Relaxed structures: amorphous SiO2/HfO2 with an oxide layer of 50% P and 50% Sc

Each slab has the added oxide between SiO2 below and HfO2 above. Learned potentials melted, quenched and relaxed it. DFT then relaxed only its middle, for up to 12 steps.

A slab (Hf24O112P4Sc4Si24), relaxed in r2SCAN:
168
Lattice="10.5 0 0 0 10.5 0 0 0 30" pbc="T T F"
O 0.204 5.249 5.463
O 2.096 7.242 5.597
O 9.776 2.42 5.718
O 10 7.893 5.819
O 7.37 8.236 5.802
O 7.091 1.838 5.864
O 4.869 7.239 5.933
O 8.949 10.359 5.927
Si 0.604 6.722 6.084
Si 10.411 3.842 6.3
Si 8.625 1.405 6.35
Si 3.409 7.758 6.441
Si 8.78 8.806 6.4
O 4.255 3.054 6.468
O 3.461 9.398 6.466
Si 6.324 7.329 6.654
Si 5.748 2.313 6.751
O 7.015 5.874 6.843
O 1.421 3.504 6.883
O 9.135 4.276 7.213
O 5.224 0.851 7.272
Si 2.862 2.906 7.39
Si 3.783 0.12 7.497
O 2.651 1.291 7.459
O 6.499 3.457 7.623
Si 7.624 4.631 7.667
O 0.657 6.54 7.701
O 3.221 7.095 7.919
O 8.755 1.414 7.993
O 8.639 8.682 8.049
O 6.136 8.044 8.118
Si 1.826 6.92 8.743
O 3.176 3.6 8.848
Si 7.291 8.768 9.008
O 3.758 9.966 8.958
O 7.843 4.937 9.231
O 7.026 10.352 9.256
Si 8.062 1.129 9.425
O 1.625 8.354 9.466
O 1.97 5.757 9.828
O 7.297 2.416 10.032
Si 2.525 9.565 10.055
Si 2.46 4.234 10.187
O 7.764 7.833 10.237
O 9.306 0.764 10.395
Si 7.694 3.944 10.53
O 1.237 3.292 10.602
O 1.248 10.393 10.776
O 6.392 4.731 11.185
O 3.474 9.266 11.309
O 3.507 4.391 11.426
O 5.156 7.268 11.432
Si 10.226 10.389 11.361
O 8.907 3.832 11.546
Si 8.735 7.607 11.513
O 10.024 6.701 11.819
O 9.38 9.071 11.758
Si 6.14 6.094 11.976
Sc 0.228 3.247 12.237
Si 4.557 8.563 12.214
O 7.565 6.844 12.429
O 5.859 9.62 12.468
O 10.161 0.659 12.838
O 0.918 4.897 13.084
Sc 4.035 4.302 13.23
Si 0.2 6.307 13.285
O 4.929 2.361 13.401
O 5.602 5.637 13.437
O 7.775 0.473 13.477
O 1.481 2.262 13.566
O 3.858 8.264 13.611
O 1.224 7.508 13.777
P 6.66 9.886 13.784
P 9.253 0.886 14.1
O 9.448 6.06 14.347
O 9.313 2.366 14.362
O 7.156 8.655 14.41
Sc 7.408 6.126 14.504
Si 2.667 7.672 14.575
O 5.646 0.191 14.684
P 4.839 1.573 14.68
O 3.142 6.085 14.709
O 3.401 1.072 14.958
Si 2.179 2.238 14.961
O 3.067 3.665 15.002
O 7.519 4.237 15.043
O 9.524 10.486 15.275
Sc 9.652 4.3 15.564
Si 2.524 5.028 15.805
O 5.325 2.331 15.883
O 0.944 5.013 15.918
O 2.658 8.489 15.94
O 1.451 2.172 16.371
O 7.236 6.575 16.419
Hf 6.987 3.184 16.693
O 5.273 8.127 16.691
O 7.841 1.475 16.926
O 3.298 5.151 17.184
P 6.63 7.735 17.203
O 7.592 8.909 17.225
O 8.626 4.319 17.297
Hf 8.906 10.416 17.425
Hf 3.699 9.228 17.619
O 2.583 0.211 18.236
O 10.446 0.901 18.298
O 6.059 3.919 18.343
O 5.263 10.4 18.306
Hf 1.737 1.944 18.374
O 1.368 6.949 18.501
O 0.851 3.886 18.585
O 6.537 7.081 18.638
Hf 2.318 5.283 18.915
O 9.737 8.957 18.902
Hf 7.708 5.128 18.99
O 3.794 8.059 19.162
O 3.291 3.054 19.267
O 8.182 0.328 19.49
O 9.294 5.956 19.756
Hf 6.245 0.209 19.9
O 8.41 3.506 19.858
Hf 0.151 7.45 19.888
Hf 4.958 3.708 20.105
O 3.906 5.518 20.135
Hf 10.149 0.112 20.171
Hf 10.245 3.915 20.25
Hf 5.149 7.186 20.228
O 0.701 1.966 20.512
O 6.366 5.42 20.622
O 5.991 2.049 20.657
O 1.103 5.488 20.705
O 6.211 8.899 20.722
O 0.938 9.144 20.744
O 4.997 0.261 22.326
O 10.248 0.262 22.325
O 4.997 3.761 22.328
O 10.248 3.76 22.323
O 4.997 7.26 22.324
O 10.246 7.266 22.324
O 2.276 0.265 22.519
O 7.526 0.258 22.525
O 2.276 3.764 22.521
O 7.524 3.757 22.521
O 2.275 7.266 22.517
O 7.525 7.262 22.523
Hf 1.162 2.014 22.808
Hf 6.41 2.008 22.811
Hf 1.161 5.516 22.805
Hf 6.411 5.51 22.81
Hf 1.158 9.015 22.806
Hf 6.411 9.011 22.811
Hf 3.745 0.262 23.911
Hf 8.998 0.26 23.913
Hf 3.747 3.763 23.913
Hf 8.998 3.759 23.908
Hf 3.745 7.264 23.908
Hf 8.998 7.263 23.911
O 2.6 2.015 24.337
O 5.042 2.011 24.285
O 7.851 2.011 24.338
O 10.293 2.014 24.281
O 2.601 5.516 24.332
O 5.043 5.515 24.284
O 7.853 5.51 24.333
O 10.294 5.515 24.278
O 2.594 9.015 24.335
O 5.036 9.011 24.278
O 7.846 9.011 24.343
O 10.289 9.015 24.28

A slab (Hf24O112P4Sc4Si24), relaxed in r2SCAN:
168
Lattice="10.5 0 0 0 10.5 0 0 0 29" pbc="T T F"
O 7.592 0.254 5.047
O 5.003 0.852 5.038
O 8.409 8.034 5.053
O 2.281 0.068 5.324
O 10.147 10.115 5.273
O 7.334 5.437 5.425
O 4.732 4.597 5.487
O 6.743 2.852 5.593
Si 8.635 9.6 5.575
Si 6.46 1.243 5.708
Si 3.574 0.929 5.836
O 3.147 2.494 5.791
O 2.041 4.934 5.761
O 9.927 5.965 5.858
Si 8.407 6.592 5.883
Si 6.264 4.363 6.043
Si 3.355 4.049 6.176
Si 0.918 10.482 6.222
Si 0.693 5.272 6.629
O 0.814 1.424 6.944
O 8.428 9.501 7.184
O 3.861 0.274 7.312
O 6.341 0.931 7.3
O 0.218 3.897 7.293
O 7.872 6.981 7.375
O 0.94 9.397 7.426
O 5.873 8.886 7.491
O 6.105 4.55 7.674
O 3.555 4.084 7.801
O 1.153 6.205 7.856
Si 7.405 8.448 7.88
Si 0.314 2.493 8.035
Si 5.293 10.36 7.952
O 9.287 2.164 8.428
Si 4.897 4.13 8.715
Si 0.445 9.536 8.982
O 9.576 10.342 9.279
O 1.22 2.643 9.368
Si 0.937 6.601 9.392
O 5.211 2.777 9.525
O 0.231 8.032 9.522
O 7.538 8.421 9.509
O 5.138 10.368 9.531
O 4.749 5.469 9.586
Si 9.034 1.31 9.82
O 1.652 10.213 9.826
O 10.473 5.539 10.151
O 2.385 6.616 10.157
O 7.517 1.785 10.255
Si 3.508 5.56 10.606
O 2.929 4.046 10.73
Si 6.102 2.34 10.818
Si 1.701 2.979 10.878
Si 7.466 8.569 11.12
Si 5.023 10.165 11.129
O 9.899 1.453 11.176
Si 2.082 0.003 11.355
O 5.929 8.898 11.546
O 2.208 1.613 11.582
O 3.529 9.841 11.614
O 5.47 1.128 11.698
Si 10.496 5.248 11.748
O 8.315 9.79 11.71
O 6.027 3.675 11.789
O 0.711 3.79 11.898
O 8.01 7.232 11.886
O 4.306 5.93 11.958
O 8.963 4.822 12.306
O 1.034 9.794 12.401
Si 5.312 4.865 12.643
O 0.516 6.524 12.565
Hf 9.71 0.146 12.759
Si 8.083 6.073 12.991
O 6.521 5.691 13.334
O 4.28 4.298 13.774
O 9.391 1.717 13.87
Sc 0.858 8.008 13.894
O 9.64 9.119 14.287
Hf 9.346 3.564 14.354
O 8.764 6.028 14.452
O 0.645 4.427 14.649
O 2.485 8.962 14.802
O 7.481 3.724 14.952
P 4.27 4.137 15.318
O 1.592 6.63 15.308
O 1.372 0.581 15.38
O 7.264 0.393 15.483
O 4.685 2.705 15.541
O 6.971 7.711 15.549
P 1.399 5.201 15.712
Sc 7.102 5.824 15.733
O 2.777 4.362 15.769
P 2.419 10.046 15.843
Sc 6.636 2.187 15.869
Hf 8.117 9.229 15.859
O 5.151 5.163 15.981
O 3.766 0.236 16.173
O 9.767 2.928 16.266
Sc 0.07 1.099 16.784
O 0.73 5.121 17.114
O 9.687 9.761 17.117
O 1.977 9.559 17.282
O 7.399 2.772 17.592
O 8.013 5.484 17.635
O 1.71 1.733 17.872
O 7.466 8.999 17.946
O 4.14 2.888 18.024
Hf 9.344 3.916 17.977
Hf 3.802 0.85 18.126
O 3.263 5.332 18.167
O 9.551 1.923 18.675
O 4.177 9.383 18.739
P 4.004 4.161 18.828
O 5.752 0.858 18.885
O 0.52 7.589 18.944
Hf 9.356 9.014 18.992
O 5.394 4.499 19.339
Hf 1.557 5.765 19.271
Hf 2.103 9.018 19.298
Hf 7.424 1.916 19.356
O 0.365 4.042 19.406
Hf 7.012 5.827 19.43
O 5.729 7.261 19.396
Hf 6.104 9.167 19.383
O 0.354 10.301 19.543
Hf 0.891 1.85 19.623
O 8.123 0.067 19.93
O 2.745 0.538 19.893
O 8.108 3.877 19.87
O 8.37 7.363 19.933
O 2.966 3.835 19.955
O 2.819 7.256 19.963
O 1.697 2.078 21.541
O 1.694 5.582 21.545
O 1.693 9.073 21.541
O 6.946 2.081 21.552
O 6.942 5.584 21.558
O 6.94 9.077 21.554
O 4.226 2.077 21.742
O 9.473 2.079 21.746
O 4.224 5.577 21.739
O 9.471 5.579 21.746
O 4.222 9.075 21.747
O 9.469 9.074 21.75
Hf 3.112 0.326 22.024
Hf 8.361 0.327 22.035
Hf 3.111 3.826 22.023
Hf 8.358 3.827 22.038
Hf 3.107 7.325 22.026
Hf 8.355 7.327 22.04
Hf 0.451 2.075 23.129
Hf 5.696 2.075 23.136
Hf 0.445 5.575 23.131
Hf 5.69 5.576 23.139
Hf 0.449 9.073 23.131
Hf 5.694 9.075 23.139
O 1.744 0.323 23.495
O 6.991 0.328 23.507
O 1.744 3.822 23.498
O 6.99 3.824 23.513
O 1.744 7.328 23.505
O 6.99 7.331 23.518
O 4.549 0.327 23.558
O 9.804 0.327 23.558
O 4.547 3.829 23.555
O 9.803 3.829 23.56
O 4.547 7.323 23.558
O 9.801 7.324 23.562

A slab (Hf24O112P4Sc4Si24), relaxed in r2SCAN:
168
Lattice="10.5 0 0 0 10.5 0 0 0 30" pbc="T T F"
O 1.678 7.81 5.392
O 2.26 10.498 5.624
O 1.025 2.388 5.834
O 1.518 5.007 5.889
O 9.948 6.637 5.857
O 4.038 8.484 6.044
Si 2.509 8.99 6.15
O 7.526 5.428 6.163
Si 1.042 6.544 6.173
Si 2.102 1.363 6.5
O 3.497 2.172 6.489
O 5.216 6.1 6.524
O 5.687 0.768 6.65
O 5.747 3.474 6.564
Si 0.705 3.779 6.609
O 9.637 4.157 6.583
Si 9.001 5.64 6.711
Si 6.244 4.941 7.01
Si 4.978 2.168 7.104
Si 4.938 7.596 7.052
O 6.199 8.6 7.324
O 2.074 9.091 7.702
O 1.365 6.654 7.772
Si 6.011 10.142 7.791
O 1.629 1.094 8.048
O 0.963 3.523 8.211
O 8.922 6.267 8.203
O 4.189 7.248 8.42
O 7.383 0.137 8.459
O 9.574 1.588 8.508
O 6.573 4.87 8.617
O 4.911 2.234 8.747
Si 1.471 7.997 8.698
O 4.709 10.22 8.817
Si 0.591 2.062 8.851
O 10.448 8.305 9.125
Si 8.236 1.189 9.327
Si 6.038 3.385 9.374
O 7.402 2.56 9.541
Si 9.471 6.987 9.532
Si 3.95 7.486 10.023
O 2.333 7.698 10.036
O 0.946 2.078 10.407
O 10.135 5.753 10.404
Si 4.459 10.308 10.411
O 8.299 7.55 10.548
O 2.961 0.33 10.642
O 5.329 3.779 10.742
O 8.622 0.637 10.785
O 4.536 6.246 10.838
O 4.6 8.743 10.811
O 5.492 0.723 11.256
Si 1.647 0.929 11.318
O 0.532 10.254 11.444
Si 4.704 4.909 11.694
Si 9.556 0.102 11.972
O 3.123 4.482 11.981
Si 9.858 5.339 11.961
Si 8.423 7.702 12.171
O 8.563 4.481 12.374
O 0.7 4.553 12.49
O 8.895 9.21 12.508
O 9.658 6.777 12.702
Si 5.82 1.058 12.827
O 1.861 1.545 12.752
O 5.564 4.939 13.03
O 6.77 2.33 13.099
P 2.103 4.78 13.104
O 7.099 7.485 13.058
O 9.435 0.881 13.385
O 6.571 10.263 13.432
O 2.2 6.204 13.623
O 4.459 1.274 13.654
Hf 7.215 4.117 13.815
O 2.332 3.788 14.222
Hf 2.794 1.8 14.421
Hf 8.182 10.224 14.434
Si 7.125 7.453 14.733
O 7.242 5.871 15.018
O 8.48 8.358 15.109
O 8.838 3.885 15.372
O 1.971 0.352 15.476
O 5.955 8.202 15.532
Sc 1.929 6.657 15.573
O 6.069 3.546 15.874
O 7.366 0.583 16.057
O 0.561 3.004 16.241
O 0.082 5.565 16.182
P 10.008 4.097 16.347
O 3.244 7.995 16.287
O 3.727 2.105 16.378
O 2.949 5.17 16.409
O 0.675 8.173 16.358
Si 5.112 2.771 16.892
Hf 2.04 9.543 16.869
Sc 7.294 5.01 16.964
O 5.174 6.074 17.134
Sc 5.078 8.172 17.281
O 7.913 6.822 17.515
Hf 9.757 7.28 17.508
P 7.155 0.65 17.564
Sc 1.912 2.274 17.647
P 3.922 5.322 17.557
O 9.316 4.13 17.745
O 6.032 1.727 17.803
O 4.38 3.848 17.981
O 6.55 9.837 18.137
O 1.173 0.427 18.197
O 8.473 0.931 18.223
O 3.561 9.657 18.261
O 1.491 3.826 18.672
O 6.782 4.553 18.759
O 3.273 5.827 18.826
O 9.879 8.703 19.003
O 10.397 6.253 19.081
O 5.679 7.593 19.334
Hf 9.999 0.319 19.644
O 3.13 2.06 19.572
Hf 10.209 4.154 19.771
Hf 3.067 0.137 19.929
O 10.136 2.223 19.871
Hf 3.044 4.096 20.11
Hf 6.555 5.85 20.096
Hf 6.571 9.181 20.199
Hf 9.713 7.349 20.625
O 7.843 7.576 20.553
O 4.824 4.972 20.746
O 8.606 5.244 20.705
O 4.887 10.217 20.691
O 8.304 10.233 20.673
O 1.239 10.265 20.705
O 1.33 4.909 20.817
O 3.068 8.874 22.35
O 10.069 8.88 22.348
O 3.066 3.624 22.361
O 6.569 3.624 22.362
O 10.069 3.626 22.364
O 6.565 8.877 22.35
O 3.067 0.9 22.544
O 6.567 0.901 22.548
O 10.067 0.905 22.546
O 10.068 6.151 22.544
O 3.068 6.148 22.555
O 6.569 6.149 22.554
Hf 1.317 5.034 22.845
Hf 4.818 5.034 22.846
Hf 8.319 5.033 22.846
Hf 1.317 10.286 22.832
Hf 4.816 10.284 22.83
Hf 8.318 10.287 22.831
Hf 3.068 2.366 23.94
Hf 6.568 2.366 23.942
Hf 10.068 2.367 23.944
Hf 3.068 7.623 23.937
Hf 6.569 7.623 23.936
Hf 10.069 7.621 23.931
O 1.319 3.66 24.317
O 4.816 3.66 24.315
O 8.317 3.659 24.318
O 1.317 8.912 24.302
O 4.816 8.913 24.304
O 8.314 8.912 24.3
O 1.317 1.217 24.363
O 4.816 1.218 24.36
O 8.318 1.218 24.364
O 1.313 6.472 24.366
O 4.818 6.473 24.369
O 8.322 6.474 24.366

A slab (Hf24O112P4Sc4Si24), relaxed in r2SCAN:
168
Lattice="10.5 0 0 0 10.5 0 0 0 30" pbc="T T F"
O 0.426 2.668 5.411
O 3.056 2.138 5.534
O 5.72 2.302 5.476
O 8.345 2.953 5.564
O 6.562 4.777 6.042
Si 6.883 3.196 6.171
Si 4.426 1.811 6.324
Si 9.728 3.36 6.272
Si 1.737 2.535 6.367
O 10.031 4.957 6.397
O 4.343 6.039 6.366
O 3.531 8.483 6.445
O 1.696 6.511 6.545
O 4.562 0.267 6.701
Si 3.181 6.99 6.946
O 1.871 3.975 7.136
Si 5.746 5.693 7.091
Si 0.891 5.282 7.237
O 1.403 1.349 7.443
O 6.633 6.939 7.579
Si 4.098 9.515 7.567
O 4.299 2.592 7.747
O 6.863 2.815 7.766
O 9.836 2.84 7.826
O 9.449 0.381 8.301
Si 0.095 1.511 8.399
O 5.412 4.876 8.452
O 5.341 8.984 8.457
Si 5.512 3.273 8.566
O 3.284 7.019 8.581
O 7.892 8.933 8.628
O 2.936 9.624 8.719
O 0.522 5.616 8.775
Si 6.588 8.017 8.783
Si 8.464 10.21 9.395
Si 2.782 8.247 9.569
O 1.213 7.982 9.767
O 7.223 0.651 9.864
O 0.445 1.846 9.929
O 5.658 2.738 10.09
Si 0.474 6.577 10.064
O 6.54 7.298 10.218
O 9.54 7.052 10.613
O 2.417 3.489 10.689
O 9.292 9.729 10.683
Si 6.089 1.335 10.783
O 3.525 8.259 10.995
O 4.775 0.491 11.098
Si 1.486 2.197 11.088
O 1.222 5.759 11.249
O 2.339 0.897 11.391
Si 2.533 4.88 11.515
O 3.85 5.788 11.467
Si 9.489 8.4 11.595
Si 6.874 7.163 11.781
O 7.357 5.575 12.082
Si 3.943 7.275 12.239
Si 3.677 0.705 12.302
O 6.632 1.456 12.268
O 8.038 8.118 12.341
O 0.698 2.543 12.491
O 0.252 8.527 12.525
O 5.527 7.436 12.595
O 9.165 1.018 12.924
O 7.972 3.41 12.89
O 3.918 2.166 13.109
O 2.49 4.434 13.09
Si 7.843 1.847 13.191
P 8.116 4.858 13.179
O 3.472 10.008 13.283
O 9.53 5.227 13.382
O 3.085 7.431 13.583
Si 0.044 1.505 13.652
Sc 1.701 9.066 13.753
Si 3.475 3.434 13.986
O 0.951 0.343 14.133
O 4.875 4.356 14.158
Sc 0.739 4.14 14.304
O 7.26 5.059 14.485
O 7.362 1.644 14.711
O 10.168 2.624 14.744
P 5.793 5.113 15.134
O 7.586 9.653 15.138
O 2.507 3.35 15.225
O 5.54 6.598 15.319
O 0.791 7.883 15.309
P 7.489 0.521 15.784
O 0.314 5.363 15.859
Sc 7.244 7.863 16.111
P 0.946 6.717 16.198
Sc 3.826 8.068 16.2
O 8.808 6.736 16.308
O 2.466 6.363 16.449
O 2.667 9.662 16.414
O 5.832 4.391 16.451
O 5.561 8.778 16.642
O 8.754 0.706 16.664
O 6.269 0.762 16.667
O 0.517 6.897 17.713
Hf 9.137 5.531 17.772
O 7.141 6.399 18.066
O 7.648 8.9 18.098
O 3.881 3.777 18.245
O 4.239 6.243 18.187
Hf 5.747 10.019 18.228
O 7.743 3.939 18.251
O 0.506 4.296 18.283
Hf 2.408 5.194 18.268
Hf 2.422 10.208 18.281
O 3.894 8.776 18.351
O 0.443 9.52 18.363
Hf 5.801 4.918 18.483
Hf 9.06 10.355 18.491
O 4.273 0.782 18.808
O 1.935 1.574 19.14
O 7.207 0.747 19.189
O 9.575 1.557 19.367
O 9.305 6.609 19.524
Hf 3.787 2.482 19.71
Hf 7.738 2.598 19.739
Hf 0.493 2.924 19.738
O 2.171 6.568 19.724
Hf 7.465 7.575 19.739
Hf 0.491 7.912 19.677
Hf 4.09 7.486 19.831
O 5.766 3.435 20.053
O 5.79 8.925 20.124
O 5.809 6.3 20.165
O 2.219 9.106 20.207
O 9.213 9.067 20.231
O 2.294 3.89 20.252
O 9.265 3.852 20.354
O 0.511 2.627 21.884
O 4.014 2.628 21.88
O 7.521 2.625 21.884
O 0.511 7.879 21.873
O 4.012 7.88 21.874
O 7.516 7.874 21.875
O 0.509 5.153 22.075
O 4.011 5.152 22.077
O 7.514 5.152 22.076
O 0.511 10.406 22.067
O 4.015 10.406 22.069
O 7.514 10.402 22.065
Hf 2.259 4.038 22.366
Hf 5.762 4.04 22.367
Hf 9.261 4.035 22.37
Hf 2.261 9.291 22.354
Hf 5.763 9.289 22.357
Hf 9.262 9.285 22.353
Hf 0.511 1.37 23.463
Hf 4.014 1.374 23.462
Hf 7.515 1.368 23.463
Hf 0.51 6.627 23.459
Hf 4.01 6.628 23.46
Hf 7.512 6.625 23.462
O 2.264 2.665 23.837
O 5.761 2.666 23.837
O 9.263 2.662 23.845
O 2.258 7.919 23.826
O 5.758 7.92 23.832
O 9.262 7.917 23.831
O 2.262 0.224 23.882
O 5.766 0.224 23.885
O 9.261 0.219 23.883
O 2.259 5.478 23.89
O 5.761 5.48 23.889
O 9.259 5.476 23.893

A slab (Hf24O112P4Sc4Si24), relaxed in r2SCAN:
168
Lattice="10.5 0 0 0 10.5 0 0 0 30" pbc="T T F"
O 8.34 2.939 5.412
O 9.342 5.638 5.651
O 2.795 9.296 5.842
O 4.373 0.968 6
O 0.444 3.66 6.01
O 0.24 7.899 5.975
Si 9.357 4.074 6.098
O 2.63 5.498 6.116
O 7.881 7.636 6.372
O 5.598 9.187 6.422
O 5.832 3.13 6.54
Si 9.432 7.019 6.519
Si 4.148 9.952 6.547
O 2.979 3.093 6.616
Si 1.805 4.212 6.741
O 5.072 6.774 6.709
Si 1.552 8.604 6.714
Si 4.413 2.364 6.848
Si 7.42 2.819 6.82
Si 6.339 7.835 6.986
Si 3.541 6.37 7.164
O 8.438 3.956 7.496
O 2.469 7.542 7.579
O 0.802 9.751 7.578
O 7.462 1.465 7.753
O 9.897 6.681 8.059
O 3.784 10.035 8.14
O 1.189 4.68 8.198
O 4.423 2.023 8.436
O 3.766 5.393 8.439
O 6.7 7.83 8.564
Si 0.62 0.262 8.817
O 9.77 1.144 8.804
O 1.883 1.278 8.818
Si 3.447 0.871 9.001
Si 0.252 5.694 9.059
Si 8.202 1.289 9.208
O 7.912 10.167 9.59
O 5.844 4.455 9.701
Si 7.319 8.654 9.834
O 9.535 5.043 9.911
Si 4.478 5.345 9.89
O 7.661 2.467 10.15
O 1.098 6.525 10.165
O 0.577 9.955 10.268
O 3.815 0.512 10.517
O 4.773 6.801 10.546
O 8.227 7.419 10.478
Si 6.741 3.649 10.774
O 6.114 8.979 10.835
O 3.506 4.582 10.913
Si 8.713 5.945 10.995
O 7.648 4.806 11.539
Si 5.217 7.912 11.649
Si 0.823 6.622 11.778
Si 0.741 9.754 11.89
O 5.859 3.072 12.001
Si 3.622 10.456 12.024
O 9.772 6.284 12.174
O 1.016 8.17 12.202
O 4.056 8.886 12.235
O 2.057 0.046 12.387
Si 3.189 4.882 12.484
O 1.646 5.442 12.515
O 6.315 7.328 12.707
O 10.022 10.317 12.812
O 8.381 1.935 12.909
O 4.455 0.951 12.972
Si 4.834 2.5 13.225
O 3.496 3.44 13.201
O 4.005 6.066 13.179
Sc 7.458 3.516 13.709
Si 9.277 0.927 13.761
P 6.817 6.856 14.112
O 9.794 4.411 14.24
O 6.784 5.353 14.188
O 8.204 7.409 14.327
O 10.448 1.949 14.478
O 5.836 2.635 14.458
Sc 3.544 6.634 15.046
O 8.46 0.329 15.057
Sc 9.89 6.49 15.105
O 5.787 7.431 15.11
P 9.902 3.227 15.185
O 1.504 6.936 15.268
O 8.394 2.908 15.546
O 3.583 8.393 16.103
O 1.221 0 16.168
O 4.114 5.211 16.241
O 10.039 8.131 16.357
O 3.204 1.551 16.536
O 0.169 3.487 16.471
O 5.834 0.064 16.65
Hf 7.562 1.196 16.61
O 9.048 5.585 16.599
Hf 1.599 8.414 16.672
Sc 5.502 8.488 16.786
P 1.999 0.839 17.151
O 5.943 2.542 17.21
Hf 4.974 4.241 17.616
Hf 4.639 1.049 18.005
Hf 9.569 4.416 18.023
O 7.24 7.596 18.001
O 8.095 10.261 18.045
Hf 9.203 8.402 18.093
O 2.805 10.218 18.051
O 1.294 1.715 18.193
O 8.394 2.744 18.169
O 1.777 7.181 18.247
O 4.578 7.235 18.287
O 0.315 9.533 18.485
O 3.822 2.998 18.622
O 5.217 9.554 18.899
O 6.292 4.825 19.033
O 9.557 6.481 19.024
O 0.672 4.325 19.229
P 4.725 8.158 19.453
O 5.937 1.354 19.604
Hf 7.477 6.482 19.733
Hf 7.274 2.926 19.806
Hf 2.178 3.017 19.778
Hf 1.217 6.324 19.896
Hf 1.697 9.712 19.884
Hf 7.178 10.138 19.889
O 3.407 8.393 20.23
O 2.823 1.115 20.348
O 8.432 4.602 20.283
O 8.355 8.428 20.253
O 8.345 1.205 20.39
O 2.884 4.837 20.351
O 5.835 7.784 20.404
O 0.787 8.132 20.594
O 1.949 2.955 21.98
O 7.201 2.954 21.971
O 1.95 6.454 21.982
O 7.202 6.454 21.97
O 1.949 9.956 21.981
O 7.2 9.955 21.971
O 4.475 2.95 22.176
O 9.728 2.951 22.171
O 4.476 6.449 22.174
O 9.729 6.452 22.169
O 9.727 9.95 22.172
O 4.475 9.95 22.176
Hf 3.362 1.201 22.468
Hf 8.614 1.2 22.456
Hf 3.362 4.7 22.467
Hf 8.614 4.701 22.455
Hf 3.363 8.2 22.466
Hf 8.615 8.2 22.455
Hf 0.697 2.95 23.563
Hf 5.951 2.949 23.558
Hf 0.697 6.45 23.563
Hf 5.951 6.449 23.557
Hf 0.697 9.949 23.564
Hf 5.951 9.949 23.558
O 1.991 1.203 23.94
O 7.244 1.203 23.928
O 1.991 4.7 23.939
O 7.244 4.702 23.926
O 1.992 8.202 23.937
O 7.243 8.201 23.925
O 4.804 1.199 23.989
O 10.051 1.2 23.984
O 4.804 4.7 23.988
O 10.05 4.701 23.985
O 4.804 8.199 23.988
O 10.05 8.199 23.985
